Relaxed structures from a DFT study of interstitial Li at the antiphase boundary on (110) in AlAs (F-43m)

They can include metastable forms and reference structures, such as a clean host or a free molecule. Learned potentials proposed many of the starting structures, and made any amorphous part.

A guest at one site (Al108As108Li, charge +1), relaxed in r2SCAN:
217
Lattice="0 11.3577 0 -12.0466 0 0 0 0 36.3408" pbc="T T T"
Al -10.039 3.056 0.892
Al -6.023 3.056 0.891
Al -2.008 3.056 0.891
As -8.031 4.472 0.883
As -4.016 4.473 0.881
As 0 4.472 0.883
Al -10.039 8.736 0.886
Al -6.024 8.735 0.891
Al -2.007 8.735 0.891
As -8.031 10.152 0.88
As -4.016 10.151 0.881
As 0 10.152 0.88
Al -8.03 0.219 2.871
Al -4.016 0.218 2.873
Al -0.001 0.219 2.871
As -10.039 1.632 2.914
As -6.023 1.634 2.914
As -2.008 1.634 2.914
Al -8.03 5.896 2.874
Al -4.016 5.9 2.87
Al -0.001 5.896 2.874
As -10.039 7.31 2.905
As -6.024 7.313 2.914
As -2.007 7.313 2.914
Al -10.039 3.074 4.909
Al -6.02 3.08 4.907
Al -2.011 3.08 4.907
As -8.031 4.478 4.872
As -4.016 4.485 4.866
As 0 4.478 4.872
Al -10.039 8.758 4.892
Al -6.022 8.755 4.91
Al -2.009 8.755 4.91
As -8.03 10.159 4.868
As -4.016 10.16 4.871
As -0.001 10.159 4.868
As -10.039 7.211 6.849
As -10.039 1.537 6.877
As -6.017 1.548 6.877
As -2.014 1.548 6.877
As -6.023 7.216 6.878
As -2.008 7.216 6.878
Al -8.021 0.091 6.957
Al -4.016 0.078 6.969
Al -0.01 0.091 6.957
Al -8.027 5.758 6.968
Al -4.016 5.755 6.967
Al -0.005 5.758 6.968
Al -4.016 4.167 8.949
Al -4.016 9.833 8.944
Al -8.001 9.874 8.942
Al -0.03 9.874 8.942
As -10.039 2.706 9.041
As -6.025 2.709 9.048
As -2.006 2.709 9.048
Al -12.041 4.167 8.952
Al -8.037 4.167 8.952
As -10.039 8.448 8.967
As -6.025 8.377 9.047
As -2.006 8.377 9.047
Al -10.039 6.942 10.879
Al -10.039 1.184 11
Al -6.019 1.151 10.983
Al -2.012 1.151 10.983
Al -6.023 6.859 11.016
Al -2.008 6.859 11.016
As -12.026 5.448 11.079
As -8.052 5.448 11.079
As -4.016 5.447 11.058
As -12.037 11.123 11.068
As -8.04 11.123 11.068
As -4.016 11.106 11.051
As -10.039 2.639 13.021
As -5.961 2.557 13.019
As -2.07 2.557 13.019
Li -10.039 5.475 13.042
As -10.039 8.266 13.022
As -6.021 8.294 13.02
As -2.01 8.294 13.02
Al -7.918 3.952 13.057
Al -0.113 3.952 13.057
Al -4.016 4.055 13.058
Al -8.026 9.705 13.058
Al -4.016 9.714 13.057
Al -0.005 9.705 13.058
As -12.028 5.456 15.04
As -8.05 5.456 15.04
Al -6.024 6.883 15.041
Al -2.008 6.883 15.041
Al -10.039 1.204 15.054
Al -6.017 1.175 15.071
Al -2.014 1.175 15.071
As -4.016 5.458 15.062
As -12.039 11.133 15.053
As -8.038 11.133 15.053
As -4.016 11.115 15.067
Al -10.039 6.965 15.176
As -10.039 2.612 17.065
As -6.026 2.619 17.059
As -2.006 2.619 17.059
Al -12.04 4.033 17.066
Al -8.038 4.033 17.066
Al -4.016 4.038 17.068
As -10.039 8.349 17.143
As -6.028 8.287 17.061
As -2.003 8.287 17.061
Al -8.009 9.741 17.078
Al -4.016 9.703 17.073
Al -0.022 9.741 17.078
Al -10.039 1.198 19.093
Al -6.019 1.204 19.089
Al -2.012 1.204 19.089
As -8.03 5.455 19.059
As -4.016 5.457 19.061
As -0.001 5.455 19.059
Al -10.039 6.865 19.122
Al -6.023 6.874 19.088
Al -2.008 6.874 19.088
As -8.026 11.147 19.073
As -4.016 11.136 19.058
As -0.006 11.147 19.073
As -10.039 2.619 21.1
As -6.02 2.621 21.1
As -2.011 2.621 21.1
Al -8.03 4.032 21.068
Al -4.016 4.039 21.07
Al -0.001 4.032 21.068
As -10.039 8.301 21.113
As -6.022 8.297 21.097
As -2.009 8.297 21.097
Al -8.028 9.714 21.072
Al -4.016 9.715 21.066
Al -0.004 9.714 21.072
Al -10.039 1.176 23.11
Al -6.022 1.176 23.11
Al -2.009 1.176 23.11
As -8.031 5.452 23.052
As -4.016 5.454 23.055
As -0.001 5.452 23.052
Al -10.039 6.854 23.118
Al -6.023 6.856 23.109
Al -2.008 6.856 23.109
As -8.03 11.131 23.056
As -4.016 11.13 23.053
As -0.001 11.131 23.056
As -10.039 2.712 25.065
As -6.023 2.712 25.065
As -2.008 2.712 25.065
As -10.039 8.391 25.069
As -6.024 8.391 25.065
As -2.008 8.391 25.065
Al -8.031 4.17 25.158
Al -4.016 4.171 25.16
Al -0.001 4.17 25.158
Al -8.031 9.849 25.161
Al -4.016 9.849 25.159
Al 0 9.849 25.161
Al -8.031 0.083 27.138
Al -4.016 0.082 27.137
Al 0 0.083 27.138
Al -8.031 5.761 27.137
Al -4.016 5.761 27.138
Al 0 5.761 27.137
As -10.039 1.541 27.228
As -6.023 1.541 27.228
As -2.008 1.541 27.228
As -10.039 7.219 27.231
As -6.023 7.219 27.228
As -2.008 7.219 27.228
Al -10.039 3.077 29.19
Al -6.023 3.077 29.19
Al -2.008 3.077 29.19
As -8.031 4.48 29.237
As -4.016 4.481 29.237
As 0 4.48 29.237
Al -10.039 8.756 29.191
Al -6.023 8.756 29.19
Al -2.008 8.756 29.19
As -8.031 10.159 29.237
As -4.016 10.159 29.237
As 0 10.159 29.237
Al -8.031 0.219 31.228
Al -4.016 0.219 31.227
Al 0 0.219 31.228
As -10.039 1.634 31.192
As -6.023 1.634 31.192
As -2.008 1.634 31.192
Al -8.031 5.898 31.227
Al -4.016 5.898 31.227
Al 0 5.898 31.227
As -10.039 7.312 31.192
As -6.023 7.313 31.192
As -2.008 7.313 31.192
Al -10.039 3.057 33.207
Al -6.023 3.056 33.207
Al -2.008 3.056 33.207
As -8.031 4.473 33.225
As -4.016 4.473 33.224
As 0 4.473 33.225
Al -10.039 8.735 33.206
Al -6.023 8.735 33.207
Al -2.008 8.735 33.207
As -8.031 10.152 33.224
As -4.016 10.152 33.225
As 0 10.152 33.224
Al -8.031 0.217 35.219
Al -4.016 0.216 35.22
Al 0 0.217 35.219
As -10.039 1.636 35.223
As -6.023 1.635 35.223
As -2.008 1.635 35.223
Al -8.031 5.895 35.221
Al -4.016 5.895 35.22
Al 0 5.895 35.221
As -10.039 7.313 35.22
As -6.023 7.314 35.223
As -2.008 7.314 35.223

A guest at one site (Al108As108Li, charge +1), relaxed in r2SCAN:
217
Lattice="0 11.3577 0 -12.0466 0 0 0 0 36.3408" pbc="T T T"
Al -10.034 3.056 0.909
Al -6.019 3.056 0.909
Al -2.003 3.056 0.909
As -12.042 4.473 0.892
As -8.026 4.472 0.892
As -4.011 4.472 0.892
Al -10.034 8.735 0.909
Al -6.019 8.735 0.909
Al -2.003 8.735 0.909
As -12.042 10.151 0.892
As -8.026 10.151 0.892
As -4.011 10.151 0.892
Al -12.042 0.218 2.889
Al -8.026 0.219 2.888
Al -4.011 0.219 2.888
As -10.034 1.633 2.924
As -6.019 1.633 2.924
As -2.003 1.633 2.924
Al -12.042 5.897 2.888
Al -8.026 5.897 2.888
Al -4.011 5.897 2.888
As -10.034 7.312 2.924
As -6.019 7.312 2.924
As -2.003 7.312 2.924
Al -10.034 3.077 4.925
Al -6.019 3.077 4.926
Al -2.003 3.077 4.925
As -12.042 4.48 4.879
As -8.026 4.48 4.878
As -4.011 4.48 4.878
Al -10.034 8.756 4.926
Al -6.019 8.756 4.925
Al -2.003 8.756 4.926
As -12.042 10.159 4.879
As -8.026 10.159 4.878
As -4.011 10.159 4.878
As -10.034 1.54 6.887
As -6.019 1.54 6.887
As -2.003 1.54 6.887
As -10.034 7.219 6.888
As -6.019 7.219 6.887
As -2.003 7.219 6.888
Al -12.042 0.082 6.978
Al -8.026 0.082 6.977
Al -4.011 0.082 6.977
Al -12.042 5.761 6.977
Al -8.026 5.761 6.977
Al -4.011 5.761 6.977
As -10.034 2.712 9.049
As -6.019 2.712 9.05
As -2.003 2.712 9.049
Al -12.042 4.17 8.955
Al -8.026 4.17 8.955
Al -4.011 4.17 8.955
As -6.019 8.391 9.049
Al -12.042 9.849 8.956
Al -8.026 9.849 8.955
Al -4.011 9.849 8.955
As -10.034 8.391 9.05
As -2.003 8.391 9.05
Al -10.034 1.176 11.003
Al -6.019 1.177 11.005
Al -2.003 1.176 11.003
Al -10.034 6.855 11.005
Al -6.019 6.855 11.004
Al -2.003 6.855 11.005
As -12.042 5.452 11.061
As -8.026 5.452 11.06
As -4.011 5.452 11.06
As -12.042 11.131 11.061
As -8.026 11.131 11.06
As -4.011 11.131 11.06
As -10.034 2.62 13.012
As -6.018 2.62 13.015
As -2.003 2.62 13.012
Al -12.042 4.035 13.044
Al -8.026 4.036 13.044
Al -4.011 4.036 13.044
As -10.034 8.298 13.016
As -6.018 8.298 13.014
As -2.003 8.298 13.016
Al -12.042 9.712 13.043
Al -8.026 9.713 13.043
Al -4.011 9.713 13.043
Al -10.029 1.197 15.018
Al -6.018 1.199 15.023
Al -2.008 1.197 15.018
As -12.042 5.461 15.049
As -8.026 5.461 15.048
As -4.011 5.461 15.048
Al -10.033 6.877 15.025
Al -6.018 6.878 15.024
Al -2.003 6.877 15.025
As -12.042 11.143 15.048
As -8.024 11.137 15.048
As -4.013 11.137 15.048
As -10.031 2.627 17.035
As -6.018 2.617 17.048
As -2.006 2.627 17.035
Al -12.042 4.043 17.04
Al -8.018 4.044 17.039
Al -4.018 4.044 17.039
Al -12.042 9.695 17.012
Al -8.02 9.717 17.037
Al -4.017 9.717 17.037
As -10.028 8.296 17.053
As -6.018 8.291 17.05
As -2.009 8.296 17.053
Al -9.987 1.202 19.019
Al -2.05 1.202 19.019
As -12.042 5.469 19.041
As -8.026 5.458 19.049
As -4.011 5.458 19.049
As -12.042 11.126 19.041
Al -6.018 1.206 19.058
Al -10.029 6.881 19.063
Al -6.018 6.883 19.066
Al -2.008 6.881 19.063
As -8.012 11.126 19.053
As -4.025 11.126 19.053
Li -12.042 1.198 21.073
As -10.015 2.63 21.096
As -6.018 2.606 21.094
As -2.021 2.63 21.096
Al -12.042 4.103 21.058
Al -7.992 4.065 21.056
Al -4.045 4.065 21.056
As -10.02 8.286 21.095
As -6.018 8.293 21.095
As -2.017 8.286 21.095
Al -12.042 9.656 21.061
Al -8.02 9.715 21.058
Al -4.016 9.715 21.058
Al -6.018 1.183 23.117
As -8.026 5.448 23.061
As -4.011 5.448 23.061
As -12.042 5.46 23.072
Al -10.028 6.858 23.113
Al -6.018 6.859 23.108
Al -2.008 6.858 23.112
As -12.042 11.113 23.079
As -8.013 11.117 23.058
As -4.024 11.117 23.058
Al -9.99 1.178 23.157
Al -2.046 1.178 23.157
As -10.031 2.719 25.088
As -6.019 2.709 25.076
As -2.006 2.719 25.088
As -10.026 8.387 25.072
As -6.018 8.383 25.073
As -2.01 8.387 25.072
Al -12.042 4.173 25.175
Al -8.018 4.175 25.173
Al -4.019 4.175 25.173
Al -12.042 9.825 25.208
Al -8.019 9.848 25.175
Al -4.017 9.848 25.175
Al -12.041 0.09 27.161
Al -8.022 0.079 27.155
Al -4.014 0.079 27.155
As -10.03 1.539 27.245
As -6.018 1.541 27.241
As -2.006 1.539 27.245
Al -12.042 5.761 27.155
Al -8.024 5.761 27.154
Al -4.012 5.761 27.154
As -10.034 7.219 27.239
As -6.018 7.22 27.241
As -2.003 7.219 27.239
Al -10.033 3.078 29.212
Al -6.018 3.077 29.209
Al -2.003 3.078 29.212
As -12.042 4.48 29.249
As -8.026 4.48 29.249
As -4.011 4.48 29.249
Al -10.033 8.755 29.208
Al -6.018 8.755 29.209
Al -2.004 8.755 29.208
As -12.042 10.158 29.249
As -8.026 10.159 29.25
As -4.011 10.159 29.25
Al -12.042 0.218 31.246
Al -8.026 0.218 31.246
Al -4.011 0.218 31.246
As -10.034 1.632 31.205
As -6.018 1.633 31.203
As -2.003 1.632 31.205
Al -12.042 5.897 31.245
Al -8.026 5.897 31.245
Al -4.011 5.897 31.245
As -10.034 7.312 31.203
As -6.018 7.312 31.204
As -2.003 7.312 31.203
Al -10.034 3.056 33.227
Al -6.019 3.056 33.226
Al -2.003 3.056 33.227
As -12.042 4.473 33.236
As -8.026 4.472 33.236
As -4.011 4.472 33.236
Al -10.034 8.735 33.226
Al -6.019 8.734 33.226
Al -2.003 8.735 33.226
As -12.042 10.151 33.236
As -8.026 10.151 33.236
As -4.011 10.151 33.236
Al -12.042 0.216 35.237
Al -8.026 0.216 35.237
Al -4.011 0.216 35.237
As -10.034 1.635 35.235
As -6.019 1.635 35.234
As -2.003 1.635 35.235
Al -12.042 5.895 35.237
Al -8.026 5.895 35.237
Al -4.011 5.895 35.237
As -10.034 7.314 35.234
As -6.019 7.314 35.234
As -2.003 7.314 35.234

A guest at one site (Al108As108Li, charge +1), relaxed in r2SCAN:
217
Lattice="0 11.3577 0 -12.0466 0 0 0 0 36.3408" pbc="T T T"
Al -10.039 3.049 0.895
Al -6.023 3.048 0.895
Al -2.009 3.048 0.895
As -8.031 4.465 0.889
As -4.016 4.466 0.889
As -0.001 4.465 0.889
Al -10.039 8.729 0.893
Al -6.024 8.728 0.894
Al -2.008 8.728 0.894
As -8.032 10.145 0.89
As -4.016 10.144 0.886
As 0 10.145 0.89
Al -8.032 0.21 2.879
Al -4.016 0.207 2.876
Al 0 0.21 2.879
As -10.039 1.626 2.921
As -6.023 1.623 2.92
As -2.009 1.623 2.92
Al -8.026 5.888 2.876
Al -4.016 5.889 2.878
Al -0.006 5.888 2.876
As -10.039 7.297 2.917
As -6.024 7.305 2.92
As -2.009 7.305 2.92
Al -10.039 3.062 4.917
Al -6.016 3.062 4.915
Al -2.016 3.062 4.915
As -8.029 4.464 4.873
As -4.016 4.476 4.878
As -0.003 4.464 4.873
Al -6.025 8.746 4.913
Al -2.007 8.746 4.913
Al -10.039 8.762 4.886
As -4.016 10.145 4.872
As -8.032 10.155 4.884
As -0.001 10.155 4.884
As -10.039 1.548 6.895
As -6.02 1.519 6.876
As -2.012 1.519 6.876
As -10.039 7.217 6.88
As -6.013 7.228 6.896
As -2.02 7.228 6.896
Al -12.04 0.073 6.986
Al -8.039 0.073 6.986
Al -4.016 0.055 6.971
Al -7.986 5.746 6.954
Al -0.046 5.746 6.954
Al -4.016 5.754 6.974
Li -10.039 5.615 8.881
Al -7.923 4.105 8.966
Al -0.109 4.105 8.966
Al -4.016 4.189 8.967
Al -8.02 9.853 8.975
Al -4.016 9.854 8.972
Al -0.012 9.853 8.975
As -10.039 2.738 9.056
As -5.967 2.658 9.056
As -2.065 2.658 9.056
As -10.039 8.394 9.084
As -6.021 8.39 9.064
As -2.011 8.39 9.064
Al -10.039 1.195 11.041
Al -6.023 6.865 11.028
Al -2.01 6.865 11.028
Al -6.02 1.163 11.055
Al -2.012 1.163 11.055
As -12.027 5.46 11.055
As -8.052 5.46 11.055
As -4.016 5.451 11.076
As -12.04 11.135 11.075
As -8.039 11.135 11.075
As -4.016 11.117 11.083
Al -10.039 6.939 11.173
As -10.039 2.624 13.04
As -6.026 2.629 13.032
As -2.006 2.629 13.032
As -6.027 8.296 13.035
As -2.005 8.296 13.035
Al -12.041 4.042 13.072
Al -8.038 4.042 13.072
Al -4.016 4.043 13.078
As -10.039 8.357 13.121
Al -8.009 9.745 13.089
Al -4.016 9.71 13.082
Al -0.023 9.745 13.089
Al -10.039 1.206 15.07
Al -6.02 1.212 15.067
Al -2.012 1.212 15.067
As -8.03 5.462 15.066
As -4.016 5.464 15.07
As -0.002 5.462 15.066
Al -10.039 6.872 15.103
Al -6.024 6.882 15.066
Al -2.008 6.882 15.066
As -4.016 11.144 15.067
As -8.026 11.154 15.082
As -0.006 11.154 15.082
As -10.039 2.624 17.074
As -6.021 2.626 17.074
As -2.011 2.626 17.074
Al -8.03 4.041 17.077
Al -4.016 4.048 17.08
Al -0.002 4.041 17.077
As -10.039 8.307 17.09
As -6.023 8.302 17.071
As -2.009 8.302 17.071
Al -8.028 9.723 17.083
Al -4.016 9.724 17.076
Al -0.004 9.722 17.083
Al -10.039 1.201 19.094
Al -6.023 1.202 19.094
Al -2.009 1.202 19.094
As -8.031 5.464 19.07
As -4.016 5.466 19.073
As -0.001 5.464 19.07
Al -10.039 6.879 19.104
Al -6.024 6.881 19.093
Al -2.008 6.881 19.093
As -8.031 11.143 19.074
As -4.016 11.142 19.071
As -0.001 11.143 19.074
As -10.039 2.623 21.105
As -6.023 2.622 21.106
As -2.009 2.622 21.106
Al -8.031 4.037 21.072
Al -4.016 4.038 21.073
Al -0.001 4.037 21.072
As -10.039 8.302 21.112
As -6.024 8.301 21.106
As -2.008 8.301 21.106
Al -8.031 9.717 21.075
Al -4.016 9.716 21.073
Al -0.001 9.717 21.075
Al -10.039 1.179 23.113
Al -6.024 1.178 23.112
Al -2.009 1.178 23.112
As -8.031 5.453 23.06
As -4.016 5.454 23.061
As -0.001 5.453 23.06
Al -10.039 6.856 23.116
Al -6.024 6.857 23.112
Al -2.008 6.857 23.112
As -8.032 11.133 23.062
As -4.016 11.132 23.06
As -0.001 11.133 23.062
As -10.039 2.713 25.071
As -6.024 2.713 25.071
As -2.008 2.713 25.071
As -10.039 8.391 25.073
As -6.024 8.392 25.071
As -2.008 8.392 25.071
Al -8.031 4.171 25.163
Al -4.016 4.171 25.163
Al -0.001 4.171 25.163
Al -8.032 9.85 25.164
Al -4.016 9.85 25.163
Al -0.001 9.85 25.164
Al -8.032 0.082 27.142
Al -4.016 0.082 27.141
Al 0 0.082 27.142
Al -8.032 5.761 27.142
Al -4.016 5.761 27.142
Al -0.001 5.761 27.142
As -10.039 1.54 27.233
As -6.024 1.54 27.233
As -2.008 1.54 27.233
As -10.039 7.219 27.235
As -6.024 7.219 27.233
As -2.008 7.219 27.233
Al -10.039 3.075 29.193
Al -6.024 3.075 29.193
Al -2.008 3.075 29.193
As -8.032 4.478 29.243
As -4.016 4.479 29.243
As -0.001 4.478 29.243
Al -10.039 8.754 29.194
Al -6.024 8.754 29.193
Al -2.008 8.754 29.193
As -8.032 10.157 29.244
As -4.016 10.157 29.243
As 0 10.157 29.244
Al -8.032 0.216 31.232
Al -4.016 0.216 31.231
Al -0.001 0.216 31.232
As -10.039 1.631 31.198
As -6.024 1.631 31.198
As -2.008 1.631 31.198
Al -8.032 5.894 31.232
Al -4.016 5.894 31.231
Al -0.001 5.894 31.232
As -10.039 7.31 31.199
As -6.024 7.31 31.198
As -2.008 7.31 31.198
Al -10.039 3.052 33.211
Al -6.024 3.052 33.211
Al -2.008 3.052 33.211
As -8.032 4.468 33.232
As -4.016 4.468 33.231
As -0.001 4.468 33.232
Al -10.039 8.731 33.211
Al -6.024 8.731 33.211
Al -2.008 8.731 33.211
As -8.032 10.147 33.232
As -4.016 10.147 33.23
As -0.001 10.147 33.232
Al -8.032 0.211 35.225
Al -4.016 0.21 35.223
Al 0 0.211 35.225
As -10.039 1.629 35.23
As -6.024 1.629 35.229
As -2.008 1.629 35.229
Al -8.031 5.889 35.225
Al -4.016 5.889 35.224
Al -0.001 5.889 35.225
As -10.039 7.307 35.23
As -6.024 7.308 35.229
As -2.008 7.308 35.229

A guest at one site (Al108As108Li, charge +1), relaxed in r2SCAN:
217
Lattice="0 11.3577 0 -12.0466 0 0 0 0 36.3408" pbc="T T T"
Al -10.039 3.058 0.883
Al -6.024 3.053 0.883
Al -2.009 3.058 0.883
As -8.029 4.471 0.875
As -4.018 4.471 0.875
As -0.001 4.473 0.876
Al -10.036 8.736 0.88
Al -6.024 8.734 0.887
Al -2.012 8.736 0.88
As -0.001 10.15 0.866
As -8.03 10.154 0.878
As -4.017 10.154 0.878
Al -0.001 0.231 2.839
Al -8.029 0.219 2.867
Al -4.018 0.219 2.867
As -10.037 1.636 2.912
As -6.024 1.636 2.912
As -2.01 1.636 2.912
Al -8.027 5.891 2.866
Al -4.021 5.891 2.866
Al -0.001 5.897 2.864
As -10.034 7.304 2.9
As -6.024 7.313 2.915
As -2.014 7.304 2.9
As -0.001 10.102 4.792
Al -10.043 3.082 4.904
Al -6.024 3.076 4.909
Al -2.005 3.082 4.904
As -8.032 4.48 4.87
As -4.016 4.48 4.87
As -0.001 4.486 4.867
Al -10.011 8.734 4.897
Al -2.036 8.734 4.897
Al -6.024 8.758 4.911
As -8.03 10.168 4.87
As -4.018 10.168 4.87
Al -0.001 11.354 6.844
As -10.045 1.538 6.878
As -2.003 1.538 6.878
As -6.024 1.552 6.883
As -10.035 7.226 6.88
As -6.024 7.23 6.883
As -2.013 7.226 6.88
Al -8.023 0.079 6.974
Al -4.024 0.079 6.974
Al -8.028 5.767 6.96
Al -4.02 5.767 6.96
Al -0.001 5.779 6.951
Al -0.001 9.823 8.944
Al -7.99 4.217 8.967
Al -4.058 4.217 8.967
Al -0.001 4.247 8.967
As -10.03 8.396 9.046
As -2.017 8.396 9.046
Al -8.024 9.86 8.959
Al -4.024 9.86 8.959
Li -0.001 1.291 9.06
As -10.013 2.745 9.063
As -6.024 2.708 9.057
As -2.035 2.745 9.063
As -6.024 8.393 9.053
Al -6.024 1.193 11.037
Al -10.038 6.876 11.025
Al -6.024 6.876 11.029
Al -2.01 6.876 11.025
Al -9.983 1.194 11.082
Al -2.064 1.194 11.082
As -8.032 5.467 11.077
As -4.015 5.467 11.077
As -0.001 5.473 11.084
As -8.015 11.124 11.072
As -4.033 11.124 11.072
As -0.001 11.145 11.07
As -6.024 2.632 13.033
As -10.037 8.314 13.026
As -6.024 8.305 13.035
As -2.011 8.314 13.026
As -10.035 2.643 13.051
As -2.012 2.643 13.051
Al -8.023 4.057 13.078
Al -4.024 4.057 13.078
Al -0.001 4.054 13.078
Al -8.025 9.725 13.082
Al -4.022 9.725 13.082
Al -0.001 9.715 13.092
Al -10.034 1.21 15.07
Al -6.024 1.213 15.061
Al -2.013 1.21 15.07
As -8.032 5.475 15.068
As -4.016 5.476 15.068
As 0 5.474 15.067
Al -10.04 6.892 15.057
Al -6.024 6.891 15.063
Al -2.008 6.892 15.057
As -8.029 11.151 15.069
As -4.018 11.151 15.069
As 0 11.156 15.063
As -10.039 2.632 17.07
As -6.024 2.632 17.066
As -2.008 2.632 17.07
Al -8.031 4.051 17.073
Al -4.016 4.051 17.073
Al -0.001 4.05 17.073
As -10.039 8.31 17.064
As -6.024 8.309 17.068
As -2.008 8.31 17.064
Al -8.031 9.728 17.075
Al -4.017 9.728 17.075
Al 0 9.727 17.071
Al -10.039 1.208 19.088
Al -6.024 1.209 19.086
Al -2.008 1.208 19.088
As -8.032 5.471 19.065
As -4.016 5.471 19.065
As 0 5.471 19.064
Al -10.039 6.887 19.085
Al -6.024 6.887 19.087
Al -2.008 6.887 19.085
As -8.031 11.15 19.065
As -4.016 11.15 19.065
As 0 11.149 19.062
As -10.039 2.629 21.099
As -6.024 2.63 21.097
As -2.008 2.629 21.099
Al -8.032 4.045 21.065
Al -4.016 4.045 21.065
Al 0 4.045 21.066
As -10.039 8.308 21.096
As -6.024 8.308 21.098
As -2.008 8.308 21.096
Al -8.031 9.723 21.066
Al -4.016 9.723 21.066
Al 0 9.723 21.063
Al -10.039 1.185 23.104
Al -6.024 1.185 23.104
Al -2.008 1.185 23.104
As -8.032 5.461 23.052
As -4.016 5.461 23.052
As 0 5.461 23.052
Al -10.039 6.864 23.103
Al -6.024 6.864 23.104
Al -2.008 6.864 23.103
As -8.032 11.14 23.052
As -4.016 11.14 23.052
As 0 11.139 23.05
As -10.039 2.72 25.062
As -6.024 2.72 25.061
As -2.008 2.72 25.062
As -10.039 8.399 25.061
As -6.024 8.399 25.062
As -2.008 8.399 25.061
Al -8.032 4.178 25.154
Al -4.016 4.178 25.154
Al 0 4.178 25.154
Al -8.032 9.857 25.154
Al -4.016 9.857 25.154
Al 0 9.857 25.153
Al -8.032 0.089 27.132
Al -4.016 0.089 27.132
Al -0.001 0.09 27.13
Al -8.032 5.768 27.132
Al -4.016 5.768 27.132
Al -0.001 5.768 27.132
As -10.039 1.547 27.224
As -6.024 1.547 27.223
As -2.008 1.547 27.224
As -10.039 7.226 27.223
As -6.024 7.226 27.224
As -2.008 7.226 27.223
Al -10.039 3.083 29.183
Al -6.024 3.082 29.182
Al -2.008 3.083 29.183
As -8.031 4.486 29.233
As -4.016 4.486 29.233
As -0.001 4.485 29.233
Al -10.039 8.761 29.182
Al -6.024 8.761 29.183
Al -2.008 8.761 29.182
As -8.032 10.164 29.233
As -4.016 10.164 29.233
As -0.001 10.164 29.231
Al -8.032 0.223 31.221
Al -4.016 0.223 31.221
Al -0.001 0.224 31.218
As -10.039 1.638 31.187
As -6.024 1.638 31.187
As -2.008 1.638 31.187
Al -8.031 5.902 31.22
Al -4.016 5.902 31.22
Al -0.001 5.902 31.22
As -10.039 7.317 31.186
As -6.024 7.317 31.188
As -2.008 7.317 31.186
Al -10.039 3.06 33.2
Al -6.024 3.059 33.2
Al -2.009 3.06 33.2
As -8.031 4.476 33.22
As -4.016 4.476 33.22
As -0.001 4.476 33.22
Al -10.039 8.738 33.198
Al -6.024 8.738 33.201
Al -2.009 8.738 33.198
As -8.032 10.154 33.22
As -4.016 10.154 33.22
As -0.001 10.154 33.216
Al -8.031 0.217 35.213
Al -4.016 0.217 35.213
Al -0.001 0.219 35.206
As -10.039 1.637 35.219
As -6.024 1.635 35.217
As -2.009 1.637 35.219
Al -8.031 5.897 35.213
Al -4.017 5.897 35.213
Al -0.001 5.897 35.212
As -10.039 7.315 35.216
As -6.024 7.317 35.22
As -2.009 7.315 35.216
